Relaxed surfaces of Li11S16Sb3TaRb (P-1)

Miller indices refer to the conventional cell with roughly a = 7.9 Å, b = 6.4 Å, c = 29.4 Å, alpha = 89.0°, beta = 93.9°, gamma = 89.9°. A slab's termination, or an adsorbate's site, needn't be the most stable one. Unless it was free, the lattice is the bulk crystal's, which may come from another functional.

A (001) slab (22 Li, 2 Rb, 32 S, 6 Sb and 2 Ta atoms), relaxed in PBEsol:
64
Lattice="6.364 0 0 0.0329 7.8975 0 0 0 43.6779" pbc="T T F"
Rb 4.535 0.132 8.151
S 1.475 7.773 9.005
S 1.646 4.04 9.06
Li 3.709 4.054 10.216
Ta 0.985 5.899 10.191
Li 1.113 1.951 10.404
S 5.096 5.924 10.383
S 5.018 2.102 10.574
S 1.911 5.893 12.293
S 1.923 1.97 12.74
Li 4.337 5.969 12.681
Sb 4.281 1.96 12.779
Li 1.117 4.035 13.686
Li 1.187 7.789 13.674
S 5.074 0.05 13.89
S 5.035 3.897 13.888
S 1.856 4.002 16.026
S 1.875 7.84 16.027
Li 4.264 0.05 16.181
Li 4.277 3.913 16.182
S 5.12 5.93 17.138
Sb 1.11 5.923 17.151
Li 1.144 1.976 17.281
S 5.061 1.978 17.366
S 1.937 5.921 19.349
Li 4.379 5.925 19.425
S 1.899 1.975 19.576
Sb 4.254 1.976 19.572
Li 1.132 4.012 20.558
Li 1.156 7.839 20.559
S 5.024 0.049 20.672
S 5.034 3.897 20.675
S 1.363 4 23.002
S 1.373 7.848 23.006
Li 5.241 0.059 23.119
Li 5.265 3.886 23.12
Sb 2.143 5.922 24.105
S 4.498 5.922 24.102
Li 2.018 1.973 24.253
S 4.46 1.977 24.328
S 1.336 5.92 26.312
Li 5.253 5.922 26.397
S 1.277 1.968 26.54
Sb 5.287 1.974 26.527
Li 2.12 3.985 27.496
Li 2.133 7.848 27.497
S 4.522 0.057 27.651
S 4.541 3.896 27.652
S 1.362 4.001 29.79
S 1.322 7.848 29.788
Li 5.21 0.109 30.004
Li 5.28 3.862 29.992
Sb 2.116 5.937 30.898
S 4.474 5.927 30.938
Li 2.06 1.929 30.997
S 4.486 2.005 31.385
S 1.379 5.795 33.104
S 1.301 1.974 33.295
Li 5.284 5.946 33.274
Ta 5.412 1.998 33.487
Li 2.688 3.844 33.461
S 4.751 3.857 34.618
S 4.922 0.124 34.673
Rb 1.862 7.765 35.527

A (103) slab (44 Li, 4 Rb, 64 S, 12 Sb and 4 Ta atoms), relaxed in PBEsol with the first 70 atoms held:
128
Lattice="6.364 0 0 -0.2724 39.0044 0 0 0 30.7842" pbc="T T F"
Li 4.351 0.52 12.312
S 1.91 0.555 12.27
S 5.171 12.46 12.254
Li 1.708 33.271 12.54
S 0.888 21.331 12.598
S 4.149 33.236 12.582
S 1.53 14.758 12.75
Ta 5.004 21.18 12.698
Rb 1.439 18.239 12.803
S 5.073 8.563 13.016
Li 1.152 8.8 13.061
Li 1.78 29.509 13.159
Li 4.954 35.401 13.22
S 1.052 35.548 13.234
S 4.201 29.477 13.314
S 1.914 11.07 13.604
Li 4.34 10.801 13.803
Li 1.152 4.73 13.882
S 5.07 4.671 13.922
Sb 1.763 25.684 14.013
S 4.12 25.678 13.954
Sb 4.97 31.578 14.03
S 0.96 31.557 14.056
Li 2.076 22.252 14.375
Li 1.131 0.919 14.51
Li 4.302 6.856 14.567
S 1.875 7.01 14.569
S 5.031 0.917 14.654
S 0.991 27.797 14.687
S 4.319 21.637 14.827
Li 4.92 27.746 14.868
Li 1.167 14.991 15.247
S 5.061 14.967 15.287
S 1.907 3.002 15.387
Sb 4.261 3.014 15.379
Sb 1.83 35.99 15.405
S 4.185 36.002 15.397
S 1.03 24.037 15.498
Li 4.925 24.014 15.537
Li 1.171 11.259 15.917
S 1.773 17.367 15.957
S 5.101 11.207 16.097
S 1.06 38.087 16.13
S 4.217 31.994 16.215
Li 1.789 32.148 16.217
Li 4.961 38.086 16.275
Li 4.015 16.752 16.41
S 5.132 7.447 16.728
Sb 1.121 7.426 16.755
S 1.971 13.326 16.83
Sb 4.328 13.32 16.772
S 1.021 34.333 16.862
Li 4.94 34.274 16.902
Li 1.751 28.204 16.981
S 4.177 27.934 17.18
S 1.891 9.527 17.47
S 5.04 3.456 17.551
Li 1.138 3.603 17.564
Li 4.312 9.495 17.625
Li 4.939 30.205 17.723
S 1.019 30.442 17.768
Rb 4.653 20.766 17.982
S 4.561 24.246 18.035
Ta 1.087 17.825 18.087
Li 4.384 5.734 18.244
S 1.943 5.769 18.203
S 5.204 17.674 18.186
S 0.921 26.544 18.53
S 4.182 38.449 18.514
Li 1.74 38.484 18.472
S 4.724 38.293 7.842
Li 0.655 38.659 8.428
Li 0.491 34.978 8.466
S 1.825 1.851 8.638
S 4.608 34.549 8.776
Li 4.147 1.267 8.863
S 4.971 9.718 9.286
S 1.623 36.735 9.441
Sb 4.014 36.691 9.402
Li 0.915 10.033 9.834
S 1.762 12.261 10.033
S 4.961 6.005 10.067
Li 0.954 6.048 10.288
Li 4 11.542 10.424
Sb 1.097 2.222 10.825
S 5.103 2.242 10.794
Sb 4.298 8.099 10.828
S 1.92 8.126 10.868
S 4.148 22.632 11.162
Li 1.837 23.12 11.37
S 1.881 4.299 11.583
S 4.736 37.261 11.575
Li 0.84 37.376 11.635
Li 4.309 4.328 11.662
S 1.019 25.321 11.819
Rb 4.619 15.564 12.111
Li 5.094 24.611 12.082
Ta 1.058 12.618 12.162
S 4.555 19.019 12.215
S 1.536 19.985 18.569
Ta 5.033 26.386 18.623
Li 0.997 14.393 18.703
Rb 1.473 23.441 18.673
S 5.073 13.683 18.965
Li 5.252 1.628 19.149
Li 1.783 34.676 19.122
S 1.355 1.744 19.21
S 4.211 34.705 19.201
Li 4.255 15.884 19.414
S 1.943 16.372 19.623
S 4.171 30.878 19.916
Sb 1.793 30.905 19.956
S 0.988 36.762 19.99
Sb 4.995 36.782 19.959
Li 2.092 27.462 20.361
Li 5.138 32.956 20.496
S 1.13 33 20.717
S 4.33 26.743 20.752
Li 5.177 28.971 20.951
S 4.469 2.27 21.343
Sb 2.078 2.314 21.382
S 1.121 29.287 21.498
Li 1.944 37.737 21.922
S 1.484 4.455 22.009
S 4.267 37.154 22.146
Li 5.601 4.026 22.318
Li 5.436 0.345 22.356
S 1.368 0.711 22.943

A (103) slab (66 Li, 6 Rb, 96 S, 18 Sb and 6 Ta atoms), relaxed in PBEsol with the first 72 atoms held:
192
Lattice="6.364 0 0 -0.2724 39.0044 0 0 0 36.7165" pbc="T T F"
Li 1.167 14.991 15.247
S 5.061 14.967 15.287
S 1.907 3.002 15.387
Sb 4.261 3.014 15.379
Sb 1.83 35.99 15.405
S 4.185 36.002 15.397
S 1.03 24.037 15.498
Li 4.925 24.014 15.537
Li 1.171 11.259 15.917
S 1.773 17.367 15.957
S 5.101 11.207 16.097
S 1.06 38.087 16.13
S 4.217 31.994 16.215
Li 1.789 32.148 16.217
Li 4.961 38.086 16.275
Li 4.015 16.752 16.41
S 5.132 7.447 16.728
Sb 1.121 7.426 16.755
S 1.971 13.326 16.83
Sb 4.328 13.32 16.772
S 1.021 34.333 16.862
Li 4.94 34.274 16.902
Li 1.751 28.204 16.981
S 4.177 27.934 17.18
S 1.891 9.527 17.47
S 5.04 3.456 17.551
Li 1.138 3.603 17.564
Li 4.312 9.495 17.625
Li 4.939 30.205 17.723
S 1.019 30.442 17.768
Rb 4.653 20.766 17.982
S 4.561 24.246 18.035
Ta 1.087 17.825 18.087
Li 4.384 5.734 18.244
S 1.943 5.769 18.203
S 5.204 17.674 18.186
S 0.921 26.544 18.53
S 4.182 38.449 18.514
Li 1.74 38.484 18.472
Ta 5.037 26.393 18.63
S 1.563 19.972 18.682
Rb 1.472 23.452 18.735
S 5.106 13.776 18.949
Li 1.185 14.013 18.993
Li 1.813 34.722 19.092
Li 5.259 1.61 19.152
S 1.357 1.757 19.166
S 4.234 34.69 19.246
S 1.947 16.283 19.537
Li 4.373 16.014 19.735
Li 1.185 9.944 19.814
S 5.103 9.884 19.855
Sb 1.796 30.897 19.945
S 4.153 30.891 19.887
S 0.993 36.77 19.988
Sb 5.003 36.791 19.962
Li 2.109 27.465 20.307
Li 1.164 6.132 20.442
Li 4.335 12.069 20.499
S 1.908 12.223 20.501
S 5.064 6.131 20.587
S 1.023 33.01 20.619
S 4.352 26.851 20.759
Li 4.953 32.959 20.8
Li 1.199 20.204 21.179
S 5.094 20.18 21.219
Sb 2.135 2.199 21.337
S 4.49 2.211 21.33
S 1.94 8.215 21.319
Sb 4.294 8.228 21.311
S 1.063 29.251 21.43
Li 4.958 29.227 21.47
S 4.667 38.245 7.89
Li 0.615 38.621 8.407
S 1.783 1.826 8.649
Li 0.469 34.784 8.819
Li 4.099 1.224 8.895
S 4.537 34.491 8.925
S 4.978 9.706 9.24
S 1.567 36.715 9.457
Sb 3.957 36.658 9.465
Li 0.893 10.09 9.885
S 1.787 12.327 10.034
S 4.953 6.005 10.077
Li 0.951 6.041 10.302
Li 4.008 11.553 10.33
Sb 1.064 2.198 10.838
S 5.071 2.229 10.81
Sb 4.291 8.111 10.802
S 1.913 8.141 10.856
S 4.178 22.506 11.165
Li 1.889 23.062 11.449
S 1.852 4.275 11.605
S 4.679 37.244 11.636
Li 0.778 37.353 11.641
Li 4.282 4.32 11.664
S 1.036 25.265 11.804
S 5.183 12.462 12.148
Rb 4.588 15.565 12.106
Li 5.129 24.493 12.126
Ta 1.067 12.68 12.157
S 1.879 0.515 12.266
Li 4.324 0.516 12.339
S 4.545 18.922 12.34
S 4.287 33.133 12.411
S 0.896 21.281 12.648
S 1.499 14.834 12.777
Rb 1.421 18.209 12.85
Ta 4.994 21.095 12.753
Li 1.976 33.341 12.948
S 5.061 8.611 12.984
Li 1.156 8.791 13.061
Li 4.91 35.322 13.181
S 1.043 35.524 13.244
S 4.292 29.46 13.253
Li 1.932 29.456 13.393
S 1.904 11.095 13.578
Li 4.345 10.856 13.773
Li 1.134 4.733 13.922
S 5.061 4.674 13.918
S 4.148 25.677 13.944
Sb 1.788 25.65 13.987
S 0.974 31.508 14.048
Sb 4.956 31.56 14.004
Li 1.134 0.916 14.511
Li 4.317 6.886 14.546
Li 1.991 22.11 14.542
S 1.878 7.008 14.569
S 5.032 0.917 14.659
S 0.996 27.743 14.709
Li 4.918 27.767 14.846
S 4.303 21.698 14.854
Li 1.206 16.451 21.87
S 1.822 22.52 21.862
S 5.129 16.475 22.008
S 1.364 4.296 22.057
S 4.247 37.21 22.148
Li 5.263 4.298 22.205
Li 4.133 22.108 22.175
Li 1.807 37.331 22.171
Sb 1.169 12.658 22.713
S 5.15 12.709 22.668
Sb 4.337 18.568 22.73
S 1.336 0.539 22.798
Li 5.263 0.481 22.794
S 1.977 18.54 22.773
Li 1.779 33.362 22.944
S 4.22 33.123 23.139
Li 4.193 14.762 23.324
S 5.082 8.694 23.472
Li 1.215 8.896 23.536
S 1.833 14.758 23.464
Li 4.969 35.427 23.656
S 1.063 35.607 23.733
Li 4.149 10.877 23.769
Rb 4.704 26.009 23.867
S 4.625 29.384 23.939
Ta 1.131 23.123 23.964
S 5.229 22.936 24.068
S 1.838 11.085 24.306
Li 2.073 4.697 24.378
S 1.58 25.296 24.376
S 4.518 4.698 24.451
Li 0.996 19.725 24.591
Rb 1.536 28.653 24.61
Ta 5.057 31.538 24.56
S 0.942 31.756 24.569
S 5.089 18.953 24.913
Li 2.115 0.894 25.052
S 4.545 0.939 25.112
Li 5.346 6.864 25.075
S 1.445 6.973 25.08
Li 4.235 21.156 25.268
S 1.947 21.712 25.551
S 1.326 2.984 25.907
Sb 5.333 3.016 25.879
Sb 1.833 36.107 25.915
S 4.212 36.077 25.861
Li 2.116 32.665 26.387
Li 5.174 38.176 26.414
S 1.172 38.213 26.639
S 4.337 31.89 26.682
Li 5.231 34.127 26.832
S 4.557 7.502 27.259
Sb 2.167 7.56 27.252
S 1.147 34.512 27.476
Li 2.298 3.989 27.821
S 1.587 9.727 27.792
Li 5.656 9.434 27.898
S 4.614 3.387 28.068
Li 5.509 5.597 28.31
S 1.458 5.972 28.826

A (1-10) slab (66 Li, 6 Rb, 96 S, 18 Sb and 6 Ta atoms), relaxed in PBEsol with the first 80 atoms held:
192
Lattice="10.1632 0 0 -1.3636 29.3411 0 0 0 30.4931" pbc="T T F"
Rb 1.413 15.669 12.237
S 6.339 4.958 12.262
S 6.839 16.891 12.302
S 1.269 2.509 12.419
Li 1.824 11.623 12.473
Li 6.824 9.435 12.647
Li -0.156 27.17 12.585
Li 4.912 25.045 12.667
Li 1.736 4.829 12.888
Li -0.176 20.439 12.908
Li 6.803 2.705 12.97
Li 4.824 18.251 13.082
S 5.379 27.365 13.136
S -0.191 12.983 13.253
Rb 5.234 14.205 13.318
S 0.309 24.917 13.293
S 4.798 8.263 13.373
S 9.873 6.125 13.529
S 5.4 20.574 13.526
S 0.294 18.211 13.718
S 4.804 1.499 13.781
Li 3.31 28.386 13.759
Li 0.127 8.493 13.994
Li 8.199 17.747 14.043
Li 8.385 23.969 13.968
Li 5.281 6.006 14.121
Li 3.303 21.559 14.143
Li 0.173 1.626 14.346
S -1.316 28.517 14.298
S 3.367 11.683 14.4
S 8.329 9.87 14.529
S 3.775 23.911 14.561
S 3.476 16.864 14.719
S 8.841 21.7 14.714
S 3.282 4.861 14.784
S 8.347 2.86 14.857
Ta 8.926 12.016 15.037
Sb 6.863 27.45 14.962
Sb 3.807 9.501 15.106
Sb 1.795 25.048 15.114
Sb 8.858 5.093 15.379
Sb 6.847 20.64 15.387
Sb 3.79 2.691 15.531
Ta 1.727 18.125 15.456
S 2.307 27.281 15.636
S 7.372 25.281 15.709
S 1.813 8.441 15.779
S 7.178 13.277 15.774
S 6.879 6.23 15.933
S 2.324 20.271 15.964
S 7.286 18.458 16.093
Li 0.317 28.515 16.147
S 1.807 1.624 16.195
Li 7.35 8.582 16.35
Li 5.372 24.135 16.373
Li 2.268 6.172 16.525
Li 2.454 12.394 16.45
Li 0.363 21.648 16.499
Li 7.343 1.755 16.734
S 5.849 28.642 16.713
S 0.197 11.931 16.775
S 5.253 9.567 16.967
S 0.78 24.016 16.964
S 5.856 21.878 17.12
S 0.181 5.224 17.2
Rb 5.419 15.936 17.175
S 0.681 17.158 17.24
S 5.274 2.776 17.357
Li 5.83 11.89 17.411
Li 3.85 27.436 17.523
Li 0.667 9.702 17.585
Li 8.918 25.312 17.605
Li 5.741 5.096 17.826
Li 3.829 20.706 17.846
Li 0.646 2.971 17.909
Li 8.829 18.518 18.02
S -0.779 27.632 18.074
S 3.815 13.25 18.191
S 4.315 25.183 18.231
Rb 9.24 14.472 18.257
Rb 2.182 11.831 7.831
S 1.644 27.904 8.08
S 0.176 7.697 8.325
S 6.824 24.023 8.291
S 5.532 12.863 8.407
S 5.797 5.976 8.51
S 1.657 20.3 8.564
Li 2.921 0.986 8.688
S 0.561 1.208 8.753
S 6.585 17.974 8.791
Li 8.207 6.407 8.885
Li 6.847 20.352 9.022
Li 4.711 24.054 9.214
Li -0.399 28.196 9.235
Li 1.336 5.874 9.315
Li 5.891 8.296 9.349
S 9.478 11.266 9.3
S 5.044 28.328 9.372
S 4.074 9.743 9.564
Li 1.261 18.217 9.578
S 0.039 23.815 9.623
Li 6.455 1.322 9.672
S 5.048 21.688 9.784
S 4.476 2.605 9.853
S 9.576 4.623 9.866
S -0.444 16.654 9.871
Li 0.154 21.522 10.002
Sb 2.968 27.476 9.952
Sb -0.355 9.128 10.1
Sb 8.095 24.65 10.125
Ta 4.84 11.823 10.217
Li 5.167 16.984 10.347
Sb 4.923 4.885 10.376
Sb 3.115 20.464 10.368
Ta 7.991 17.902 10.54
Sb 9.959 2.409 10.593
S 3.384 25.256 10.686
S 8.457 26.927 10.679
S 7.811 8.049 10.86
S 8.49 20.129 10.908
S 2.943 5.978 11.025
S 3.077 13.089 10.996
S 3.292 18.191 11.104
Li 6.541 28.206 11.231
Li 8.673 12.227 11.321
S 8.035 1.349 11.416
Li 3.307 8.397 11.398
Li 1.502 24.027 11.455
Li 8.464 5.817 11.671
Li 6.566 21.572 11.723
S 1.819 28.526 11.739
Li 3.409 1.626 11.831
S 6.466 11.692 11.827
S 1.129 9.212 11.949
S 1.892 21.604 12.058
S 6.997 23.84 12.071
S 3.656 6.301 18.422
S 8.761 8.537 18.435
S -0.638 20.929 18.544
S 4.188 18.449 18.666
Li 7.244 28.515 18.662
S 8.834 1.615 18.755
Li 4.087 8.569 18.77
Li 2.189 24.324 18.822
Li 9.151 6.114 19.038
Li 7.346 21.744 19.095
S 2.618 28.792 19.078
Li 1.981 17.914 19.172
Li 4.112 1.935 19.262
S 7.362 11.95 19.389
S 7.576 17.052 19.498
S 7.71 24.163 19.468
S 2.163 10.012 19.585
S 2.843 22.092 19.633
S 2.196 3.215 19.814
S 7.27 4.885 19.807
Sb 0.694 27.732 19.9
Ta 2.663 12.239 19.953
Sb 7.539 9.677 20.125
Li 5.487 13.157 20.146
Sb 5.731 25.257 20.117
Ta 5.813 18.318 20.276
Sb 2.558 5.491 20.368
Sb 0.845 21.013 20.393
Sb 7.686 2.665 20.541
Li 0.336 8.619 20.491
S 0.934 13.487 20.623
S 1.077 25.518 20.627
S 6.177 27.536 20.64
S 5.606 8.453 20.709
Li 4.198 28.82 20.821
S 0.451 6.326 20.87
Li 9.392 11.924 20.915
S 6.579 20.398 20.929
S 5.61 1.813 21.122
Li 4.763 21.845 21.144
S 1.176 18.875 21.193
Li -0.846 24.267 21.178
Li 0.889 1.945 21.258
Li 5.942 6.087 21.279
Li 3.806 9.789 21.471
Li 2.446 23.734 21.608
S 4.069 12.167 21.702
S -0.071 28.933 21.74
Li 7.732 29.155 21.805
S 8.996 9.841 21.929
S 4.856 24.165 21.983
S 5.121 17.278 22.086
S 3.83 6.118 22.202
S 0.314 22.444 22.168
S 9.009 2.237 22.413
Rb 8.471 18.31 22.662

A (110) slab (66 Li, 6 Rb, 96 S, 18 Sb and 6 Ta atoms), relaxed in PBEsol with the first 102 atoms held:
192
Lattice="10.1219 0 0 -1.8358 29.3153 0 0 0 32.392" pbc="T T F"
S 3.107 1.31 12.28
S 8.166 5.94 12.425
S 5.97 21.441 12.373
S 3.146 8.083 12.495
S 0.946 23.654 12.456
S 6.018 28.266 12.601
Li 7.705 1.387 12.845
S 8.096 12.796 12.775
Li 2.91 18.064 12.913
Li 2.639 5.77 13.022
Li 7.677 8.261 13.038
Li 8.042 20.255 13.055
Rb 2.98 14 13.18
Li 2.976 24.864 13.22
Li 8.008 26.988 13.313
S 9.771 2.35 13.55
S 4.732 4.802 13.616
S 7.47 17.966 13.583
S 2.477 20.335 13.674
S -0.332 9.149 13.755
S 4.797 11.518 13.846
S 7.534 24.682 13.813
S 2.495 27.134 13.88
Li 4.259 2.496 14.117
Li 9.291 4.62 14.209
Rb -0.835 15.485 14.25
Li 4.224 9.229 14.375
Li 4.59 21.223 14.392
Li -0.494 23.714 14.407
Li 9.357 11.42 14.517
Li 4.562 28.097 14.585
S 4.171 16.688 14.655
S 6.248 1.219 14.829
S -1.001 21.401 14.934
S 1.199 5.83 14.973
S 4.1 23.544 15.005
S 6.297 8.044 15.057
S -0.962 28.174 15.149
Ta 6.083 17.727 15.345
Li 0.751 1.301 15.393
Sb 0.965 20.239 15.482
Li 5.785 5.72 15.556
Li 0.768 8.135 15.628
S 1.046 12.86 15.552
Sb 6.067 24.652 15.653
Sb 1.024 27.057 15.717
S 2.738 2.485 16.028
Li 5.57 11.925 16.004
S 0.485 18.005 15.96
S 7.768 4.484 16.12
S 5.601 19.817 16.132
S 2.685 9.499 16.26
S 0.518 24.831 16.272
S 7.801 11.311 16.432
Li 2.717 17.39 16.388
S 5.548 26.83 16.364
Sb 7.262 2.258 16.675
Sb 2.219 4.663 16.739
S 7.24 16.456 16.84
Li 7.518 21.181 16.764
Li 2.501 23.596 16.836
Sb 7.321 9.076 16.91
Ta 2.203 11.588 17.047
Li 7.535 28.015 16.999
S 9.248 1.141 17.243
S 1.989 21.272 17.335
S 4.186 5.772 17.387
S 7.087 23.486 17.419
S 9.288 7.915 17.458
S 2.038 28.097 17.563
S 4.115 12.627 17.737
Li 3.724 1.219 17.808
Li -1.071 17.895 17.875
Li 8.78 5.601 17.985
Li 3.696 8.092 18
Li 4.062 20.086 18.017
Rb 9.121 13.831 18.142
Li -1.005 24.695 18.183
Li 4.027 26.819 18.275
S 5.791 2.181 18.512
S 3.489 17.797 18.546
S 0.752 4.634 18.579
S 8.618 20.166 18.637
S 5.809 8.98 18.718
S 0.817 11.349 18.809
S 3.554 24.513 18.776
S -1.485 26.966 18.842
Li 0.278 2.327 19.079
Li 5.31 4.451 19.172
Rb 5.306 15.316 19.212
Li 0.244 9.061 19.337
Li 0.61 21.054 19.355
Li 5.647 23.546 19.37
Li 5.376 11.251 19.479
Li 0.582 27.928 19.547
S 0.19 16.519 19.617
S 2.268 1.05 19.791
S 7.34 5.661 19.936
S 5.14 21.232 19.897
S 2.316 7.875 20.019
S 0.12 23.375 19.967
S 5.179 28.005 20.112
S 0.812 17.5 8.529
S 6.4 20.355 8.69
S 1.188 24.987 8.902
S 6.198 27.414 8.934
Li 6.574 18.031 9.385
Li 6.333 25.114 9.357
Rb 2.082 14.186 9.5
Li 1.082 27.326 9.492
Li 2.398 18.897 9.58
S 0.33 1.244 9.837
Li 8.297 21.212 9.82
S 2.892 21.303 9.912
S 5.262 6.032 9.97
S 0.075 8.356 10.106
S 7.971 23.596 10.149
Li 2.709 23.714 10.232
S 7.971 16.38 10.29
Ta -0.229 17.563 10.511
Sb 4.975 20.399 10.532
Li 7.587 28.62 10.542
Li 4.71 1.769 10.618
S 2.81 28.549 10.569
Li -0.264 6.051 10.739
Sb -0.22 24.81 10.741
Li 4.923 8.237 10.813
S 4.428 18.112 10.832
Sb 4.792 27.338 10.78
S 5.159 13.799 10.924
S 6.776 2.696 11.023
S 6.559 10.102 10.954
S 1.66 4.625 11.078
S -0.502 19.792 11.126
S 4.506 24.987 11.175
Li 8.88 10.938 11.278
S -0.689 27.068 11.265
S 1.214 11.576 11.477
Sb 1.09 2.448 11.657
Sb 6.184 4.864 11.712
Li 1.287 21.238 11.842
Sb 1.183 9.273 11.901
Li 6.186 16.356 12.003
S 1.201 16.537 11.953
Li 6.396 23.75 12.02
Ta 6.098 12.051 12.065
Li 1.107 28.299 12.402
Li 7.179 1.017 19.99
Ta 2.189 17.264 20.327
Li 1.89 5.566 20.372
S 7.085 12.778 20.439
Li 2.1 12.96 20.389
Li 6.999 8.077 20.55
Sb 7.103 20.042 20.491
Sb 2.102 24.451 20.68
Sb 7.196 26.867 20.735
S 7.072 17.74 20.915
S 8.975 2.247 21.127
Li -0.593 18.377 21.114
S 3.78 4.329 21.217
S 8.788 9.524 21.266
S 6.627 24.69 21.314
S 1.727 19.214 21.438
S 1.51 26.619 21.369
S 3.127 15.516 21.468
Sb 3.494 1.978 21.612
S 3.858 11.203 21.56
Li 3.364 21.078 21.579
Sb 8.507 4.506 21.651
Li 8.55 23.264 21.653
Li 0.699 0.695 21.85
S 5.476 0.766 21.823
Li 3.577 27.546 21.774
Sb 3.311 8.917 21.86
Ta 8.515 11.752 21.881
S 0.315 12.935 22.102
Li 5.577 5.601 22.161
S 0.316 5.72 22.243
S 8.211 20.959 22.286
S 3.024 23.284 22.422
S 5.395 8.012 22.48
Li -0.011 8.103 22.573
S 7.956 28.072 22.555
Li 5.888 10.418 22.812
Li 7.204 1.989 22.9
Rb 6.204 15.13 22.892
Li 1.953 4.201 23.035
Li 1.712 11.284 23.008
S 2.088 1.901 23.458
S 7.098 4.328 23.49
S 1.886 8.96 23.702
S 7.474 11.815 23.863
